Relaxed structures: Im-3 CoSb3(110) on Pm-3m RbHgF3(110)

1 cell of CoSb3(110) on 2 of RbHgF3(110), with [1-11] along [1-11]; the film is strained by +0.4% and +0.4% in the plane and −0.1% along its normal. The learned potential PET-MAD placed the film on the substrate, for up to three pairs of terminations. DFT then relaxed up to 6 Å on each side of the interface, with the rest of the substrate held and the rest of the film rigid, and the same atoms of each slab alone.

The interface (16 Co, 42 F, 14 Hg, 14 Rb and 48 Sb atoms), relaxed in r2SCAN+rVV10:
134
Lattice="4.5295 6.4057 0 -4.5295 6.4057 0 0 0 60.48" pbc="T T F"
F -2.267 4.696 6.594
F 2.263 4.696 6.594
Hg -2.264 9.366 7.73
Hg 2.265 9.366 7.73
Rb 0.003 5.846 7.858
Rb 0.003 12.252 7.858
F 0.003 2.865 8.237
F 0.003 9.271 8.237
F -2.261 7.426 8.623
F 2.268 7.426 8.623
F -2.278 4.531 9.595
F 2.252 4.531 9.595
Hg -2.264 6.437 10.778
Hg 2.265 6.437 10.778
F 0.001 0.178 10.902
F 0.001 6.584 10.902
Rb -0.008 3.275 11.026
Rb -0.008 9.681 11.026
F -2.265 4.804 12.423
F 2.265 4.804 12.423
F -2.265 8.007 12.423
F 2.265 8.007 12.423
Rb 0 0 14.024
Hg -2.265 3.203 14.024
F 0 3.203 14.024
Hg 2.265 3.203 14.024
Rb 0 6.406 14.024
F 0 9.608 14.024
F -2.265 4.804 15.626
F 2.265 4.804 15.626
F -2.265 8.007 15.626
F 2.265 8.007 15.626
F 0 0 17.227
Rb 0 3.203 17.227
Hg -2.265 6.406 17.227
F 0 6.406 17.227
Hg 2.265 6.406 17.227
Rb 0 9.608 17.227
F -2.265 4.804 18.829
F 2.265 4.804 18.829
F -2.265 8.007 18.829
F 2.265 8.007 18.829
Rb 0 0 20.43
Hg -2.265 3.203 20.43
F 0 3.203 20.43
Hg 2.265 3.203 20.43
Rb 0 6.406 20.43
F 0 9.608 20.43
F -2.265 4.804 22.032
F 2.265 4.804 22.032
F -2.265 8.007 22.032
F 2.265 8.007 22.032
Rb 0.116 3.205 23.368
F 0.024 0.197 23.466
F -0.049 6.169 23.465
Hg 2.246 6.483 23.622
Rb -0.072 9.637 23.551
Hg -2.281 6.337 23.675
F 2.496 4.823 25.042
F -2.087 7.993 25.219
F 1.758 8.099 25.257
F -2.573 4.748 25.459
F -0.166 3.148 26.101
Rb -0.053 0.263 26.329
Rb 0.078 6.055 26.303
Hg 2.177 3.179 26.871
Hg 2.262 9.501 27.058
F 2.348 6.258 28.063
F 0.108 11.15 28.124
F -1.139 7.279 28.405
Co 2.852 4.56 28.831
Sb -1.051 8.785 29.717
Sb 1.859 9.011 29.674
Sb 0.552 4.616 29.762
Sb -2.619 5.384 30.88
Sb 3.586 5.611 30.901
Sb 0.516 2.507 31.723
Co -1.767 7.686 31.823
Co 2.772 7.778 31.835
Sb 0.525 6.612 31.884
Sb -0.957 9.833 32.957
Sb 1.928 9.826 33.014
Sb 0.505 4.585 33.93
Sb -2.524 6.718 34.035
Sb 3.539 6.72 34.033
Co -1.762 4.532 35.068
Co 2.77 4.531 35.07
Sb -1.007 2.348 36.079
Sb -2.526 8.755 36.081
Sb 0.5 10.886 36.179
Sb -0.934 5.596 37.194
Sb 1.941 5.602 37.194
Sb 0.506 8.854 38.209
Sb -4.028 6.617 38.299
Co -1.761 7.734 38.253
Co 2.769 7.735 38.254
Sb -0.934 3.461 39.314
Sb 1.941 3.467 39.31
Sb 0.506 10.988 40.326
Sb -0.993 6.713 40.425
Sb 2.016 6.716 40.428
Co -1.76 4.531 41.439
Co 2.767 4.532 41.437
Sb -1.007 8.753 42.449
Sb 0.5 4.481 42.548
Sb 2.003 8.755 42.45
Sb -2.588 5.602 43.563
Sb 3.595 5.596 43.564
Sb 0.506 2.449 44.578
Co -1.76 7.735 44.624
Co 2.768 7.734 44.623
Sb 0.501 6.617 44.669
Sb -0.934 9.867 45.683
Sb 1.941 9.873 45.679
Sb 0.506 4.582 46.695
Sb -2.513 6.716 46.797
Sb 3.536 6.713 46.794
Co -1.762 4.532 47.806
Co 2.77 4.531 47.808
Sb -0.99 2.344 48.817
Sb -2.527 8.762 48.837
Sb 0.504 10.877 48.926
Sb -0.963 5.618 49.943
Sb 1.923 5.63 49.887
Co 2.77 7.691 51.001
Co -1.768 7.755 51.015
Sb 0.523 8.821 50.962
Sb -4.018 6.55 51.102
Sb -0.927 3.435 51.994
Sb 1.954 3.609 52
Sb 1.965 6.565 53.113
Sb 0.522 10.859 53.111
Sb -0.942 6.765 53.174
Co -1.734 4.614 53.892

The strained slab of Im-3 CoSb3(110) alone (16 Co and 48 Sb atoms), relaxed in r2SCAN+rVV10:
64
Lattice="4.5295 6.4057 0 -4.5295 6.4057 0 0 0 38.4" pbc="T T F"
Co 2.816 4.446 6.737
Sb -0.994 8.679 7.417
Sb 0.549 4.645 7.501
Sb 1.999 8.885 7.504
Sb -2.594 5.422 8.627
Sb 3.603 5.625 8.645
Sb 0.501 2.493 9.496
Co -1.775 7.691 9.603
Co 2.761 7.774 9.646
Sb 0.516 6.629 9.671
Sb -0.971 9.829 10.695
Sb 1.911 9.831 10.755
Sb 0.509 4.576 11.695
Sb -2.541 6.708 11.81
Sb 3.538 6.713 11.826
Co -1.758 4.519 12.832
Co 2.775 4.518 12.834
Sb -1.002 2.334 13.843
Sb -2.521 8.742 13.845
Sb 0.505 10.873 13.943
Sb -0.929 5.583 14.959
Sb 1.946 5.589 14.958
Co -1.756 7.721 16.017
Co 2.774 7.721 16.018
Sb 0.51 8.841 15.973
Sb -4.024 6.604 16.063
Sb -0.93 3.448 17.078
Sb 1.946 3.454 17.074
Sb 0.511 10.975 18.09
Sb -0.988 6.699 18.189
Sb 2.021 6.702 18.192
Co -1.755 4.518 19.203
Co 2.772 4.519 19.201
Sb -1.002 8.74 20.212
Sb 2.008 8.742 20.214
Sb 0.505 4.467 20.312
Sb -2.584 5.589 21.327
Sb 3.6 5.583 21.328
Sb 0.51 2.435 22.342
Sb 0.506 6.604 22.433
Co -1.756 7.721 22.387
Co 2.773 7.721 22.387
Sb -0.93 9.853 23.447
Sb 1.946 9.859 23.443
Sb 0.511 4.569 24.459
Sb -2.509 6.702 24.561
Sb 3.541 6.699 24.558
Co -1.758 4.519 25.57
Co 2.775 4.518 25.572
Sb -0.985 2.33 26.581
Sb -2.522 8.748 26.601
Sb 0.509 10.863 26.69
Sb -0.959 5.604 27.707
Sb 1.928 5.616 27.651
Sb 0.528 8.807 28.726
Co -1.763 7.742 28.779
Co 2.775 7.677 28.765
Sb -4.013 6.536 28.865
Sb -0.922 3.422 29.758
Sb 1.959 3.595 29.764
Sb 1.97 6.551 30.877
Sb -0.937 6.752 30.938
Sb 0.527 10.845 30.875
Co -1.729 4.6 31.656

The interface (16 Co, 42 F, 14 Hg, 14 Rb and 48 Sb atoms), relaxed in r2SCAN+rVV10:
134
Lattice="4.5295 6.4057 0 -4.5295 6.4057 0 0 0 61.44" pbc="T T F"
F -2.267 4.696 6.946
F 2.263 4.696 6.946
Hg -2.264 9.366 8.082
Hg 2.265 9.366 8.082
Rb 0.003 5.846 8.21
Rb 0.003 12.252 8.21
F 0.003 2.865 8.589
F 0.003 9.271 8.589
F -2.261 7.426 8.975
F 2.268 7.426 8.975
F -2.278 4.531 9.947
F 2.252 4.531 9.947
Hg -2.264 6.437 11.13
Hg 2.265 6.437 11.13
F 0.001 0.178 11.254
F 0.001 6.584 11.254
Rb -0.008 3.275 11.378
Rb -0.008 9.681 11.378
F -2.265 4.804 12.775
F 2.265 4.804 12.775
F -2.265 8.007 12.775
F 2.265 8.007 12.775
Rb 0 0 14.376
Hg -2.265 3.203 14.376
F 0 3.203 14.376
Hg 2.265 3.203 14.376
Rb 0 6.406 14.376
F 0 9.608 14.376
F -2.265 4.804 15.978
F 2.265 4.804 15.978
F -2.265 8.007 15.978
F 2.265 8.007 15.978
F 0 0 17.579
Rb 0 3.203 17.579
Hg -2.265 6.406 17.579
F 0 6.406 17.579
Hg 2.265 6.406 17.579
Rb 0 9.608 17.579
F -2.265 4.804 19.181
F 2.265 4.804 19.181
F -2.265 8.007 19.181
F 2.265 8.007 19.181
Rb 0 0 20.782
Hg -2.265 3.203 20.782
F 0 3.203 20.782
Hg 2.265 3.203 20.782
Rb 0 6.406 20.782
F 0 9.608 20.782
F -2.265 4.804 22.384
F 2.265 4.804 22.384
F -2.265 8.007 22.384
F 2.265 8.007 22.384
Rb 0.004 3.028 23.762
F -4.44 6.342 23.755
Rb 0.004 9.609 23.788
F -0.003 6.579 23.876
Hg -2.21 6.311 24.041
Hg 2.288 6.352 23.99
F 2.53 8.018 25.446
F 2.764 4.669 25.487
F -2.343 8 25.485
F -2.843 4.627 25.889
F -0.041 4.424 26.165
Rb -0.059 0.101 26.647
Rb 0.325 7.139 26.773
Hg 1.778 3.379 27.138
Hg -1.808 4.329 27.733
F -1.873 6.922 28.363
F -0.105 9.054 28.628
F 2.5 5.81 28.716
Co -1.894 8.664 29.196
Sb 0.276 1.732 29.772
Sb 2.151 4.426 30.139
Sb -0.804 4.384 30.215
Sb 1.888 7.589 31.211
Sb -1.031 7.603 31.26
Sb -4.093 5.994 31.529
Co -1.816 5.405 32.29
Co 2.693 5.437 32.33
Sb -1.08 9.618 33.293
Sb 1.923 9.578 33.261
Sb 0.446 5.411 33.415
Sb -2.621 6.468 34.457
Sb 3.529 6.484 34.462
Sb 0.453 3.331 35.446
Sb 0.448 7.499 35.536
Co -1.813 8.617 35.491
Co 2.716 8.617 35.49
Sb -2.641 4.349 36.547
Sb -0.987 10.749 36.551
Sb 0.453 5.465 37.563
Sb -2.566 7.598 37.664
Sb 3.484 7.595 37.662
Co -1.815 5.415 38.674
Co 2.717 5.413 38.676
Sb -1.06 3.23 39.685
Sb 1.951 3.232 39.687
Sb 0.448 11.769 39.785
Sb -0.987 6.479 40.801
Sb 1.889 6.484 40.8
Sb 0.453 9.736 41.815
Sb 0.448 1.094 41.905
Co -1.814 8.617 41.859
Co 2.717 8.617 41.861
Sb -0.987 4.343 42.92
Sb 1.888 4.349 42.916
Sb 0.453 11.87 43.932
Sb -1.046 7.595 44.031
Sb 1.964 7.598 44.034
Co -1.812 5.413 45.045
Co 2.715 5.415 45.043
Sb -1.06 9.635 46.055
Sb 1.951 9.637 46.057
Sb 0.448 5.363 46.154
Sb -2.641 6.484 47.169
Sb 3.543 6.478 47.17
Sb 0.453 3.331 48.184
Co -1.813 8.617 48.23
Co 2.716 8.617 48.229
Sb 0.448 7.499 48.275
Sb -0.99 10.752 49.246
Sb -2.634 4.353 49.255
Sb 0.447 5.437 50.309
Sb -2.584 7.635 50.449
Sb 3.491 7.621 50.425
Co -1.828 5.421 51.398
Co 2.722 5.402 51.35
Sb 0.434 11.35 52.294
Sb -1.043 3.29 52.505
Sb 1.933 3.274 52.503
Sb 1.874 6.427 53.443
Sb -0.962 6.468 53.534
Sb 0.196 9.24 54.184
Co 2.488 8.531 54.369

The strained slab of Im-3 CoSb3(110) alone (16 Co and 48 Sb atoms), relaxed in r2SCAN+rVV10:
64
Lattice="4.5295 6.4057 0 -4.5295 6.4057 0 0 0 38.4" pbc="T T F"
Co -1.877 8.716 6.681
Sb 0.365 1.627 6.884
Sb -0.747 4.325 7.526
Sb 2.128 4.478 7.494
Sb 1.983 7.542 8.509
Sb -0.99 7.535 8.555
Sb -4.028 5.944 8.855
Co -1.757 5.368 9.636
Co 2.785 5.439 9.714
Sb -1.016 9.593 10.611
Sb 1.991 9.566 10.587
Sb 0.514 5.385 10.749
Sb -2.577 6.451 11.802
Sb 3.593 6.464 11.834
Sb 0.5 3.315 12.783
Co -1.766 8.601 12.828
Co 2.763 8.601 12.827
Sb 0.495 7.484 12.873
Sb -2.594 4.334 13.884
Sb -0.94 10.734 13.888
Sb 0.5 5.449 14.9
Sb -2.519 7.582 15.001
Sb 3.53 7.579 14.999
Co -1.768 5.399 16.011
Co 2.764 5.398 16.013
Sb -1.013 3.214 17.022
Sb 1.998 3.216 17.024
Sb 0.494 11.753 17.122
Sb -0.94 6.463 18.138
Sb 1.935 6.469 18.137
Sb 0.495 1.078 19.242
Co -1.767 8.601 19.197
Co 2.763 8.601 19.197
Sb 0.5 9.721 19.152
Sb -0.94 4.328 20.257
Sb 1.935 4.334 20.253
Sb 0.5 11.855 21.269
Sb -0.999 7.579 21.368
Sb 2.01 7.582 21.371
Co -1.765 5.398 22.382
Co 2.761 5.399 22.38
Sb -1.013 9.62 23.392
Sb 1.998 9.622 23.394
Sb 0.494 5.347 23.491
Sb -2.594 6.469 24.506
Sb 3.589 6.463 24.507
Sb 0.5 3.315 25.521
Sb 0.495 7.484 25.612
Co -1.766 8.601 25.567
Co 2.763 8.601 25.566
Sb -2.587 4.338 26.592
Sb -0.944 10.736 26.582
Sb 0.493 5.421 27.646
Sb -2.537 7.62 27.786
Sb 3.538 7.605 27.762
Co -1.781 5.406 28.735
Co 2.769 5.386 28.687
Sb 0.481 11.335 29.631
Sb -0.996 3.275 29.842
Sb 1.979 3.259 29.84
Sb 1.921 6.411 30.78
Sb -0.915 6.452 30.871
Sb 0.243 9.224 31.521
Co 2.534 8.515 31.706
